Relaxed structures: Fm-3m SrO(100) on Fm-3m BaO(100)

9 cells of SrO(100) on 8 of BaO(100), with [01-1] along [001]; the film is strained by +1.0% and +1.0% in the plane and −0.3% along its normal. The learned potential PET-MAD placed the film on the substrate, for up to three pairs of terminations. DFT then relaxed up to 6 Å on each side of the interface, with the rest of the substrate held and the rest of the film rigid, and the same atoms of each slab alone.

The interface (56 Ba, 119 O and 63 Sr atoms), relaxed in r2SCAN+rVV10:
238
Lattice="7.8013 7.8013 0 -7.8013 7.8013 0 0 0 50.4" pbc="T T F"
Ba -0.001 3.9 7.688
Ba 3.9 3.899 7.688
Ba -3.901 7.8 7.688
Ba -0.001 7.8 7.688
Ba 3.9 7.8 7.688
Ba 7.801 7.8 7.688
Ba 0 11.701 7.688
Ba 3.9 11.701 7.688
O -1.955 5.843 7.826
O 1.946 5.843 7.826
O -5.856 9.743 7.826
O -1.955 9.743 7.826
O 1.945 9.743 7.826
O 5.846 9.743 7.826
O -1.955 13.644 7.826
O 1.946 13.644 7.826
Ba -1.947 1.954 10.418
Ba 1.953 1.954 10.418
O -0.007 3.905 10.36
O 3.893 3.905 10.36
Ba -5.848 5.855 10.418
Ba -1.947 5.855 10.418
Ba 1.953 5.855 10.418
Ba 5.854 5.855 10.418
O -3.908 7.806 10.36
O -0.007 7.806 10.36
O 3.893 7.806 10.36
O 7.794 7.806 10.36
Ba -1.947 9.755 10.418
Ba 1.953 9.755 10.418
O -0.007 11.706 10.36
O 3.893 11.706 10.36
Ba 0 0 13.198
O -1.95 1.95 13.198
O 1.95 1.95 13.198
Ba -3.901 3.901 13.198
Ba 0 3.901 13.198
Ba 3.901 3.901 13.198
O -5.851 5.851 13.198
O -1.95 5.851 13.198
O 1.95 5.851 13.198
O 5.851 5.851 13.198
Ba -3.901 7.801 13.198
Ba 0 7.801 13.198
Ba 3.901 7.801 13.198
O -1.95 9.752 13.198
O 1.95 9.752 13.198
Ba 0 11.702 13.198
O 0 0 15.956
Ba -1.95 1.95 15.956
Ba 1.95 1.95 15.956
O -3.901 3.901 15.956
O 0 3.901 15.956
O 3.901 3.901 15.956
Ba -5.851 5.851 15.956
Ba -1.95 5.851 15.956
Ba 1.95 5.851 15.956
Ba 5.851 5.851 15.956
O -3.901 7.801 15.956
O 0 7.801 15.956
O 3.901 7.801 15.956
Ba -1.95 9.752 15.956
Ba 1.95 9.752 15.956
O 0 11.702 15.956
Ba 0 0 18.714
O -1.95 1.95 18.714
O 1.95 1.95 18.714
Ba -3.901 3.901 18.714
Ba 0 3.901 18.714
Ba 3.901 3.901 18.714
O -5.851 5.851 18.714
O -1.95 5.851 18.714
O 1.95 5.851 18.714
O 5.851 5.851 18.714
Ba -3.901 7.801 18.714
Ba 0 7.801 18.714
Ba 3.901 7.801 18.714
O -1.95 9.752 18.714
O 1.95 9.752 18.714
Ba 0 11.702 18.714
O 0.013 7.823 21.438
Ba -1.955 1.993 21.495
Ba 1.963 1.972 21.49
O 0.007 3.856 21.506
Ba -5.804 5.841 21.487
Ba 5.827 5.836 21.468
Ba -1.921 5.863 21.52
Ba 1.9 5.857 21.507
O -3.944 7.805 21.535
Ba -1.94 9.7 21.497
Ba 1.938 9.72 21.491
O 3.878 11.69 21.545
O 3.952 7.793 21.575
O -3.874 11.715 21.561
O -0.007 11.753 21.589
O -0.013 15.572 21.621
O -1.884 5.892 24.029
O 1.899 5.881 24.049
O -1.963 2.03 24.14
O 1.983 1.995 24.112
O -1.933 9.706 24.064
O 1.937 9.737 24.069
O -5.778 5.848 24.185
Ba -3.933 7.812 24.25
Ba 3.937 7.793 24.198
Ba -3.881 11.7 24.196
Ba -0.005 11.733 24.174
Ba 3.87 11.675 24.233
Ba -0.004 15.573 24.151
Ba 0.009 3.861 24.281
O 5.811 5.836 24.271
Ba 0.016 7.826 24.332
Sr 5.453 5.625 27.209
Sr -2.368 2.955 27.346
Sr -5.046 5.619 27.293
O 0.201 3.034 27.386
Sr 2.781 2.967 27.387
Sr 0.224 5.612 27.416
O -4.959 8.184 27.404
Sr -2.374 8.225 27.414
O 0.201 8.183 27.361
Sr 2.785 8.223 27.438
O 5.392 8.184 27.425
O -2.409 10.834 27.44
O 2.841 10.833 27.421
O 0.2 13.393 27.426
Sr 0.222 0.424 27.493
O -2.415 5.587 27.471
O 2.844 5.589 27.455
Sr 0.22 10.774 27.459
O 0.218 0.415 29.892
O -2.377 2.98 29.89
Sr 0.202 3.025 29.929
O 2.791 2.981 29.885
O -5.013 5.61 29.898
Sr -2.417 5.586 29.893
O 0.217 5.61 29.886
Sr 2.852 5.59 29.898
O 5.426 5.611 29.921
Sr -4.968 8.183 29.922
O -2.377 8.214 29.886
Sr 0.203 8.189 29.941
O 2.791 8.215 29.885
Sr 5.397 8.178 29.914
Sr -2.408 10.842 29.903
O 0.217 10.782 29.886
Sr 2.838 10.835 29.909
Sr 0.196 13.395 29.914
Sr 0.21 0.401 32.469
Sr -2.39 3.002 32.469
O 0.21 3.002 32.469
Sr 2.811 3.001 32.469
Sr -4.991 5.602 32.469
O -2.39 5.602 32.469
Sr 0.21 5.602 32.469
O 2.811 5.602 32.469
Sr 5.411 5.602 32.469
O -4.991 8.202 32.469
Sr -2.39 8.202 32.469
O 0.21 8.202 32.469
Sr 2.811 8.202 32.469
O 5.411 8.202 32.469
O -2.39 10.803 32.469
Sr 0.21 10.803 32.469
O 2.811 10.803 32.469
O 0.21 13.403 32.469
O 0.21 0.401 35.036
O -2.39 3.002 35.036
Sr 0.21 3.002 35.036
O 2.811 3.001 35.036
O -4.991 5.602 35.036
Sr -2.39 5.602 35.036
O 0.21 5.602 35.036
Sr 2.811 5.602 35.036
O 5.411 5.602 35.036
Sr -4.991 8.202 35.036
O -2.39 8.202 35.036
Sr 0.21 8.202 35.036
O 2.811 8.202 35.036
Sr 5.411 8.202 35.036
Sr -2.39 10.803 35.036
O 0.21 10.803 35.036
Sr 2.811 10.803 35.036
Sr 0.21 13.403 35.036
Sr 0.21 0.401 37.603
Sr -2.39 3.002 37.603
O 0.21 3.002 37.603
Sr 2.811 3.001 37.603
Sr -4.991 5.602 37.603
O -2.39 5.602 37.603
Sr 0.21 5.602 37.603
O 2.811 5.602 37.603
Sr 5.411 5.602 37.603
O -4.991 8.202 37.603
Sr -2.39 8.202 37.603
O 0.21 8.202 37.603
Sr 2.811 8.202 37.603
O 5.411 8.202 37.603
O -2.39 10.803 37.603
Sr 0.21 10.803 37.603
O 2.811 10.803 37.603
O 0.21 13.403 37.603
O 0.207 0.399 40.172
O -2.393 2.999 40.172
Sr 0.211 3.002 40.171
O 2.808 2.999 40.172
O -4.994 5.6 40.172
Sr -2.389 5.603 40.171
O 0.207 5.6 40.172
Sr 2.812 5.603 40.171
O 5.408 5.6 40.172
Sr -4.99 8.203 40.171
O -2.393 8.2 40.172
Sr 0.211 8.203 40.171
O 2.808 8.2 40.172
Sr 5.412 8.203 40.171
Sr -2.389 10.804 40.171
O 0.207 10.8 40.172
Sr 2.812 10.804 40.171
Sr 0.211 13.404 40.171
O 0.208 2.993 42.64
O -2.392 5.593 42.64
O 2.809 5.593 42.64
O -4.992 8.194 42.64
O 0.208 8.194 42.64
O 5.409 8.194 42.64
O -2.392 10.794 42.64
O 2.809 10.794 42.64
O 0.208 13.394 42.64
Sr 0.209 0.399 42.704
Sr -2.392 2.999 42.704
Sr 2.809 2.999 42.704
Sr -4.992 5.6 42.704
Sr 0.209 5.6 42.704
Sr 5.41 5.6 42.704
Sr -2.392 8.2 42.704
Sr 2.809 8.2 42.704
Sr 0.209 10.801 42.704

The strained slab of Fm-3m SrO(100) alone (63 O and 63 Sr atoms), relaxed in r2SCAN+rVV10:
126
Lattice="7.8013 7.8013 0 -7.8013 7.8013 0 0 0 28.8" pbc="T T F"
Sr 0.211 0.4 6.745
Sr -2.39 3 6.745
Sr 2.811 3 6.745
Sr -4.99 5.601 6.745
Sr 0.211 5.601 6.745
Sr 5.412 5.601 6.745
Sr -2.39 8.201 6.745
Sr 2.811 8.201 6.745
Sr 0.211 10.801 6.745
O 0.211 2.997 6.801
O -2.39 5.597 6.801
O 2.811 5.597 6.801
O -4.99 8.198 6.801
O 0.211 8.198 6.801
O 5.412 8.198 6.801
O -2.39 10.798 6.801
O 2.811 10.798 6.801
O 0.211 13.399 6.801
O 0.211 0.399 9.25
O -2.39 3 9.25
O 2.811 3 9.25
O -4.99 5.6 9.25
O 0.211 5.6 9.25
O 5.412 5.6 9.25
O -2.39 8.201 9.25
O 2.811 8.201 9.25
O 0.211 10.801 9.25
Sr 0.211 3.001 9.276
Sr -2.389 5.601 9.276
Sr 2.811 5.601 9.276
Sr -4.99 8.201 9.276
Sr 0.211 8.201 9.276
Sr 5.412 8.201 9.276
Sr -2.389 10.802 9.276
Sr 2.812 10.802 9.276
Sr 0.211 13.402 9.276
Sr 0.212 0.401 11.833
Sr -2.389 3.001 11.833
O 0.212 3.001 11.833
Sr 2.812 3.001 11.833
Sr -4.989 5.601 11.833
O -2.389 5.601 11.833
Sr 0.212 5.601 11.833
O 2.812 5.601 11.833
Sr 5.413 5.601 11.833
O -4.989 8.202 11.833
Sr -2.389 8.202 11.833
O 0.212 8.202 11.833
Sr 2.812 8.202 11.833
O 5.413 8.202 11.833
O -2.389 10.802 11.833
Sr 0.212 10.802 11.833
O 2.812 10.802 11.833
O 0.212 13.403 11.833
O 0.212 0.401 14.4
O -2.389 3.001 14.4
Sr 0.212 3.001 14.4
O 2.812 3.001 14.4
O -4.989 5.601 14.4
Sr -2.389 5.601 14.4
O 0.212 5.601 14.4
Sr 2.812 5.601 14.4
O 5.413 5.601 14.4
Sr -4.989 8.202 14.4
O -2.389 8.202 14.4
Sr 0.212 8.202 14.4
O 2.812 8.202 14.4
Sr 5.413 8.202 14.4
Sr -2.389 10.802 14.4
O 0.212 10.802 14.4
Sr 2.812 10.802 14.4
Sr 0.212 13.403 14.4
Sr 0.212 0.401 16.967
Sr -2.389 3.001 16.967
O 0.212 3.001 16.967
Sr 2.812 3.001 16.967
Sr -4.989 5.601 16.967
O -2.389 5.601 16.967
Sr 0.212 5.601 16.967
O 2.812 5.601 16.967
Sr 5.413 5.601 16.967
O -4.989 8.202 16.967
Sr -2.389 8.202 16.967
O 0.212 8.202 16.967
Sr 2.812 8.202 16.967
O 5.413 8.202 16.967
O -2.389 10.802 16.967
Sr 0.212 10.802 16.967
O 2.812 10.802 16.967
O 0.212 13.403 16.967
O 0.209 0.398 19.536
O -2.392 2.999 19.536
Sr 0.213 3.002 19.535
O 2.809 2.999 19.536
O -4.992 5.599 19.536
Sr -2.388 5.602 19.535
O 0.209 5.599 19.536
Sr 2.813 5.602 19.535
O 5.41 5.599 19.536
Sr -4.988 8.203 19.535
O -2.392 8.2 19.536
Sr 0.213 8.203 19.535
O 2.809 8.2 19.536
Sr 5.414 8.203 19.535
Sr -2.388 10.803 19.535
O 0.209 10.8 19.536
Sr 2.813 10.803 19.535
Sr 0.213 13.404 19.535
O 0.21 2.992 22.004
O -2.39 5.593 22.004
O 2.811 5.593 22.004
O -4.991 8.193 22.004
O 0.21 8.193 22.004
O 5.411 8.193 22.004
O -2.39 10.793 22.004
O 2.811 10.793 22.004
O 0.21 13.394 22.004
Sr 0.21 0.398 22.068
Sr -2.39 2.999 22.068
Sr 2.811 2.999 22.068
Sr -4.991 5.599 22.068
Sr 0.21 5.599 22.068
Sr 5.411 5.599 22.068
Sr -2.39 8.2 22.068
Sr 2.811 8.2 22.068
Sr 0.21 10.8 22.068
